Relaxed structures: I4/mcm SrS2(112) on P-4m2 Ga2AsP(001) [zincblende (100)]

2 cells of SrS2(112) on 6 of Ga2AsP(001), with [11-1] along [110]; the film is strained by −3.8% and −4.0% in the plane and +2.8% along its normal. The learned potential PET-MAD placed the film on the substrate, for up to three pairs of terminations. DFT then relaxed up to 6 Å on each side of the interface, with the rest of the substrate held and the rest of the film rigid, and the same atoms of each slab alone.

The strained slab of I4/mcm SrS2(112) alone (56 S and 28 Sr atoms), relaxed in r2SCAN+rVV10:
84
Lattice="3.9122 3.9122 0 -11.7367 11.7367 0 0 0 33.6" pbc="T T F"
S -0.075 5.04 7.122
S -5.942 10.91 7.116
S 2.728 3.462 8.016
S -1.652 7.85 8.022
S -3.137 9.335 8.019
S -7.517 13.721 8.025
Sr 0.03 2.277 8.076
Sr -2.838 5.151 8.077
Sr -5.836 8.149 8.076
Sr -8.703 11.022 8.076
S -4.911 11.946 8.649
S 0.957 6.077 8.652
S -4.652 6.335 10.192
S -10.519 12.202 10.192
S -0.489 3.15 10.927
Sr 2.213 4.375 10.902
S -1.966 4.627 10.925
Sr -0.742 7.329 10.904
S -6.356 9.019 10.926
Sr -3.655 10.244 10.903
S -7.834 10.495 10.925
Sr -6.61 13.198 10.904
S -3.611 7.372 11.691
S -9.48 13.241 11.691
S 0.448 5.564 13.12
S -5.421 11.432 13.12
Sr 0.486 2.677 13.861
S 3.176 3.909 13.86
Sr -2.449 5.593 13.857
S -1.228 8.277 13.858
Sr -5.382 8.545 13.861
S -2.692 9.777 13.86
Sr -8.317 11.461 13.857
S -7.097 14.145 13.858
S -2.412 2.705 14.595
S -8.28 8.573 14.595
S -4.204 6.781 16.061
S -10.072 12.649 16.061
S -0.012 3.625 16.798
Sr 2.68 4.853 16.798
S -1.475 5.126 16.8
Sr -0.254 7.806 16.801
S -5.88 9.494 16.798
Sr -3.188 10.721 16.798
S -7.344 10.994 16.8
Sr -6.122 13.674 16.801
S -3.151 7.834 17.535
S -9.02 13.702 17.535
S 0.925 6.041 19
S -4.944 11.909 19
S -0.259 0.474 19.74
Sr 0.963 3.154 19.741
S -4.664 4.842 19.738
Sr -1.972 6.069 19.738
S -6.127 6.342 19.74
Sr -4.905 9.022 19.741
S -10.532 10.71 19.738
Sr -7.84 11.938 19.738
S -1.935 3.182 20.475
S -7.803 9.05 20.475
S -3.746 7.239 21.905
S -9.615 13.108 21.905
Sr -0.745 1.418 22.687
S 0.481 4.12 22.672
Sr -3.699 4.368 22.682
S -0.997 5.595 22.672
Sr -6.613 7.286 22.687
S -5.388 9.989 22.672
Sr -9.568 10.237 22.682
S -6.865 11.463 22.672
S -2.698 8.282 23.401
S -8.566 14.15 23.401
S -2.437 2.677 24.953
S -8.306 8.546 24.953
Sr 1.346 3.6 25.522
Sr -1.517 6.454 25.52
Sr -4.523 9.468 25.522
Sr -7.385 12.322 25.52
S 0.164 0.893 25.605
S -4.226 5.275 25.596
S -5.704 6.761 25.605
S -10.094 11.143 25.596
S -1.427 3.683 26.504
S -7.295 9.551 26.504

The interface (24 As, 48 Ga, 24 P, 56 S and 28 Sr atoms), relaxed in r2SCAN+rVV10:
180
Lattice="3.9122 3.9122 0 -11.7367 11.7367 0 0 0 56" pbc="T T F"
Ga -0.003 5.868 7.348
Ga -3.915 9.78 7.348
Ga -7.827 13.693 7.348
P -1.734 1.958 7.463
P 1.727 1.96 7.465
P -5.646 5.87 7.463
P -2.185 5.872 7.465
P -9.558 9.783 7.463
P -6.097 9.784 7.465
Ga -1.958 3.914 8.891
Ga 1.952 3.914 8.894
Ga -5.87 7.826 8.891
Ga -1.961 7.826 8.894
Ga -9.782 11.738 8.891
Ga -5.873 11.738 8.894
As -0.003 0.003 10.354
As -3.915 3.915 10.354
As -0.002 3.91 10.355
As -7.828 7.827 10.354
As -3.914 7.822 10.355
As -7.827 11.735 10.355
Ga 0 1.956 11.779
Ga -3.912 5.868 11.779
Ga 0 5.868 11.779
Ga -7.825 9.781 11.779
Ga -3.912 9.781 11.779
Ga -7.824 13.693 11.779
P -1.956 1.956 13.12
P 1.956 1.956 13.12
P -5.868 5.868 13.12
P -1.956 5.868 13.12
P -9.781 9.781 13.12
P -5.868 9.781 13.12
Ga -1.956 3.912 14.462
Ga 1.956 3.912 14.462
Ga -5.868 7.824 14.462
Ga -1.956 7.824 14.462
Ga -9.781 11.737 14.462
Ga -5.868 11.737 14.462
As 0 0 15.901
As -3.912 3.912 15.901
As 0 3.912 15.901
As -7.824 7.824 15.901
As -3.912 7.825 15.901
As -7.824 11.737 15.901
Ga 0 1.956 17.34
Ga -3.912 5.868 17.34
Ga 0 5.868 17.34
Ga -7.825 9.781 17.34
Ga -3.912 9.781 17.34
Ga -7.824 13.693 17.34
P -1.956 1.956 18.681
P 1.956 1.956 18.681
P -5.868 5.868 18.681
P -1.956 5.868 18.681
P -9.781 9.781 18.681
P -5.868 9.781 18.681
Ga -1.956 3.912 20.023
Ga 1.956 3.912 20.023
Ga -5.868 7.824 20.023
Ga -1.956 7.824 20.023
Ga -9.781 11.737 20.023
Ga -5.868 11.737 20.023
As 0 0 21.462
As -3.912 3.912 21.462
As 0 3.912 21.462
As -7.824 7.824 21.462
As -3.912 7.825 21.462
As -7.824 11.737 21.462
Ga -0.038 1.956 22.877
Ga -3.902 5.87 22.904
Ga -0.026 5.871 22.919
Ga -7.8 9.771 22.877
Ga -3.885 9.782 22.921
Ga -7.828 13.695 22.884
P -1.969 2.007 24.243
P -9.758 9.794 24.188
P -5.869 9.75 24.235
P -9.815 13.651 24.175
P -5.825 5.877 24.27
P -1.98 5.86 24.285
Ga 1.917 3.892 25.437
Ga -5.883 11.751 25.49
Ga -1.937 7.829 25.619
Ga -9.76 11.72 25.569
Ga -1.999 3.929 25.7
Ga -5.802 7.826 25.657
As -7.91 15.292 26.908
As -3.989 11.454 26.993
As 0.091 4.155 27.052
As -7.771 12.004 27.064
As -0.078 7.588 27.224
As -3.808 8.152 27.152
Ga 0.062 1.885 27.54
Ga -7.777 9.755 27.715
Ga -4.011 5.947 28.003
S -5.887 6.922 29.495
S 0.117 1.16 29.727
Sr -7.921 13.774 29.843
Sr 0.964 5.231 29.99
Sr -4.827 10.849 30.037
Sr -1.941 8.011 30.13
S -7.616 9.712 30.157
S -9.207 11.068 30.222
S -1.7 3.93 30.252
S -3.178 5.376 30.301
S -4.835 8.007 30.954
S 1.114 2.423 31.064
S -6.611 12.12 32.209
S -0.715 6.317 32.317
S -3.896 10.482 33.027
Sr -0.702 3.463 33.131
S 2.017 4.67 33.07
Sr -3.605 6.35 33.15
S -2.387 9.033 33.068
Sr -6.594 9.266 33.103
Sr -9.467 12.233 33.091
S -8.226 14.935 33.109
S -5.603 13.178 33.728
S 0.302 7.368 33.821
S 0.466 1.648 35.275
S -5.402 7.516 35.275
S -1.21 4.361 36.013
Sr 1.481 5.589 36.012
S -2.674 5.861 36.014
Sr -1.452 8.541 36.016
S -7.079 10.229 36.013
Sr -4.387 11.457 36.012
S -8.542 11.73 36.014
Sr -7.32 14.41 36.016
S 1.519 2.701 36.75
S -4.35 8.569 36.75
S -0.274 6.777 38.215
S -6.142 12.645 38.215
Sr -0.235 3.89 38.956
S 2.455 5.122 38.955
Sr -3.171 6.805 38.953
S -1.95 9.49 38.953
Sr -6.104 9.758 38.956
S -3.413 10.99 38.955
Sr -9.039 12.674 38.953
S -7.818 15.358 38.953
S -3.133 3.918 39.69
S -9.002 9.786 39.69
S 0.943 2.125 41.155
S -4.925 7.993 41.155
Sr -1.954 2.153 41.893
S -0.733 4.838 41.893
Sr -4.887 5.106 41.896
S -2.197 6.338 41.895
Sr -7.822 8.022 41.893
S -6.602 10.706 41.893
Sr -10.756 10.975 41.896
S -8.065 12.207 41.895
S 1.996 3.178 42.63
S -3.873 9.046 42.63
S 0.184 7.236 44.06
S -5.684 13.104 44.06
S -0.979 1.679 44.827
Sr 0.231 4.364 44.837
S -5.37 6.073 44.826
Sr -2.683 7.282 44.841
S -6.847 7.547 44.827
Sr -5.637 10.233 44.837
S -11.238 11.941 44.826
Sr -8.551 13.151 44.841
S -2.68 4.365 45.556
S -8.548 10.234 45.556
S 1.493 2.673 47.108
S -4.375 8.542 47.108
Sr -1.499 2.538 47.675
Sr -4.505 5.552 47.676
Sr -7.367 8.406 47.675
Sr -10.373 11.42 47.676
S -0.295 5.271 47.751
S -1.774 6.757 47.76
S -6.164 11.139 47.751
S -7.642 12.626 47.76
S 2.503 3.679 48.659
S -3.365 9.547 48.659
